Relaxed structures: Im-3m Mo(110) on I41/amd ScVO4(110)

8 cells of Mo(110) on 2 of ScVO4(110), with [1-1-1] along [1-1-1]; the film is strained by +4.2% and +0.3% in the plane and −1.7% along its normal. The learned potential PET-MAD placed the film on the substrate, for up to three pairs of terminations. DFT then relaxed up to 6 Å on each side of the interface, with the rest of the substrate held and the rest of the film rigid, and the same atoms of each slab alone.

The interface (Mo48O64Sc16V16), relaxed in r2SCAN+rVV10:
144
Lattice="5.6838 0 0 0.9006 10.3123 0 0 0 44.8" pbc="T T F"
O 4.35 1.105 6.868
O 4.649 4.062 6.865
O 1.959 6.261 6.868
O 2.258 9.218 6.865
V 4.491 2.584 7.703
V 2.1 7.74 7.703
Sc 2.845 0.009 7.96
Sc 0.453 5.165 7.96
O 3.073 2.284 8.673
O 5.895 2.877 8.69
O 0.681 7.44 8.673
O 3.503 8.033 8.69
O 1.391 0.424 9.323
O 1.903 4.738 9.325
O 4.683 5.58 9.323
O 5.195 9.895 9.325
V 0.002 0.001 10.228
Sc 1.649 2.58 10.173
V 3.294 5.157 10.228
Sc 4.941 7.736 10.173
O 3.491 3.754 11.146
O 1.099 8.91 11.146
O 5.491 1.397 11.155
O 3.099 6.554 11.155
O 2.659 1.418 11.684
O 0.637 3.737 11.688
O 5.951 6.574 11.684
O 3.929 8.893 11.688
V 2.842 0 12.613
Sc 4.488 2.578 12.613
V 0.45 5.156 12.613
Sc 2.096 7.734 12.613
O 4.21 0.423 13.538
O 4.766 4.733 13.538
O 1.818 5.579 13.538
O 2.374 9.889 13.538
O 0.278 2.155 14.082
O 3.014 3.001 14.082
O 3.57 7.311 14.082
O 6.306 8.157 14.082
Sc 0 0 15.008
V 1.646 2.578 15.008
Sc 3.292 5.156 15.008
V 4.938 7.734 15.008
O 1.838 1.159 15.933
O 1.454 3.997 15.933
O 5.13 6.315 15.933
O 4.747 9.153 15.933
O 4.68 1.159 16.478
O 4.296 3.997 16.478
O 2.288 6.315 16.478
O 1.905 9.153 16.478
Sc 2.842 0 17.403
V 4.488 2.578 17.403
Sc 0.45 5.156 17.403
V 2.096 7.734 17.403
O 3.12 2.155 18.328
O 5.856 3.001 18.328
O 0.728 7.311 18.328
O 3.465 8.157 18.328
O 1.368 0.423 18.873
O 1.924 4.733 18.873
O 4.66 5.579 18.873
O 5.216 9.889 18.873
V 0 0 19.798
Sc 1.646 2.578 19.798
V 3.292 5.156 19.798
Sc 4.938 7.734 19.798
O 3.495 3.737 20.725
O 1.129 8.862 20.67
O 5.473 1.382 20.789
O 3.081 6.549 20.766
O 2.646 1.439 21.239
O 4.102 8.921 21.228
O 0.696 3.742 21.277
O 5.907 6.566 21.284
V 3.733 10.296 22.091
V 6.095 5.136 22.173
Sc 4.384 2.573 22.266
Sc 1.975 7.69 22.299
O 2.302 9.767 22.845
O 4.706 4.654 23.047
O 4.035 0.493 23.186
O 1.7 5.642 23.183
O 5.824 2.148 23.761
O 2.896 3.089 23.843
O 3.518 7.334 23.84
O 6.23 8.243 23.783
Sc 0.93 10.285 24.205
Sc 3.274 5.175 24.395
V 1.543 2.475 24.753
V 4.872 7.735 24.886
O 1.753 0.732 25.176
O 4.939 6.03 25.548
O 1.113 4.008 25.723
O 5.675 9.598 25.914
Mo 0.789 6.207 27.032
Mo 1.579 8.597 27.133
Mo 1.752 1.013 27.162
Mo 4.531 0.989 27.247
Mo 5.397 3.403 27.189
Mo 2.633 3.599 27.2
Mo 3.505 6.117 27.195
Mo 4.311 8.719 27.241
Mo 0.681 2.281 29.323
Mo 1.621 4.843 29.3
Mo 4.496 4.842 29.29
Mo 2.543 7.407 29.344
Mo 5.421 7.401 29.286
Mo 3.474 10.01 29.348
Mo 6.347 10.005 29.303
Mo 3.519 2.262 29.361
Mo 1.625 0.952 31.505
Mo 4.471 0.972 31.506
Mo 2.567 3.555 31.494
Mo 5.416 3.553 31.497
Mo 0.656 6.122 31.5
Mo 3.513 6.129 31.49
Mo 1.603 8.696 31.506
Mo 4.454 8.709 31.496
Mo 0.676 2.261 33.684
Mo 3.518 2.261 33.684
Mo 1.612 4.839 33.684
Mo 4.454 4.839 33.684
Mo 2.548 7.417 33.684
Mo 5.39 7.417 33.684
Mo 3.483 9.995 33.684
Mo 6.325 9.995 33.684
Mo 1.634 0.971 35.888
Mo 4.476 0.971 35.888
Mo 2.569 3.549 35.888
Mo 5.411 3.549 35.888
Mo 0.663 6.127 35.888
Mo 3.505 6.127 35.888
Mo 1.599 8.705 35.888
Mo 4.441 8.705 35.888
Mo 0.68 2.261 37.944
Mo 3.522 2.261 37.944
Mo 1.616 4.839 37.944
Mo 4.458 4.839 37.944
Mo 2.552 7.417 37.944
Mo 5.394 7.417 37.944
Mo 3.487 9.995 37.944
Mo 6.329 9.995 37.944

The strained slab of Im-3m Mo(110) alone (Mo48), relaxed in r2SCAN+rVV10:
48
Lattice="5.6838 0 0 0.9006 10.3123 0 0 0 24" pbc="T T F"
Mo 1.587 0.97 6.644
Mo 4.429 0.97 6.644
Mo 2.523 3.548 6.644
Mo 5.365 3.548 6.644
Mo 0.617 6.126 6.644
Mo 3.459 6.126 6.644
Mo 1.552 8.704 6.644
Mo 4.394 8.704 6.644
Mo 0.634 2.26 8.697
Mo 3.476 2.26 8.697
Mo 1.57 4.838 8.697
Mo 4.412 4.838 8.697
Mo 2.505 7.416 8.697
Mo 5.347 7.416 8.697
Mo 3.441 9.994 8.697
Mo 6.283 9.994 8.697
Mo 1.587 0.97 10.894
Mo 4.429 0.97 10.894
Mo 2.522 3.548 10.894
Mo 5.364 3.548 10.894
Mo 0.616 6.127 10.894
Mo 3.458 6.127 10.894
Mo 1.552 8.705 10.894
Mo 4.394 8.705 10.894
Mo 0.634 2.26 13.078
Mo 3.475 2.26 13.078
Mo 1.569 4.838 13.078
Mo 4.411 4.838 13.078
Mo 2.505 7.416 13.078
Mo 5.347 7.416 13.078
Mo 3.441 9.994 13.078
Mo 6.282 9.994 13.078
Mo 1.591 0.97 15.283
Mo 4.433 0.97 15.283
Mo 2.526 3.548 15.283
Mo 5.368 3.548 15.283
Mo 0.62 6.126 15.283
Mo 3.462 6.126 15.283
Mo 1.556 8.704 15.283
Mo 4.398 8.704 15.283
Mo 0.638 2.26 17.338
Mo 3.479 2.26 17.338
Mo 1.573 4.838 17.338
Mo 4.415 4.838 17.338
Mo 2.509 7.416 17.338
Mo 5.351 7.416 17.338
Mo 3.445 9.994 17.338
Mo 6.286 9.994 17.338
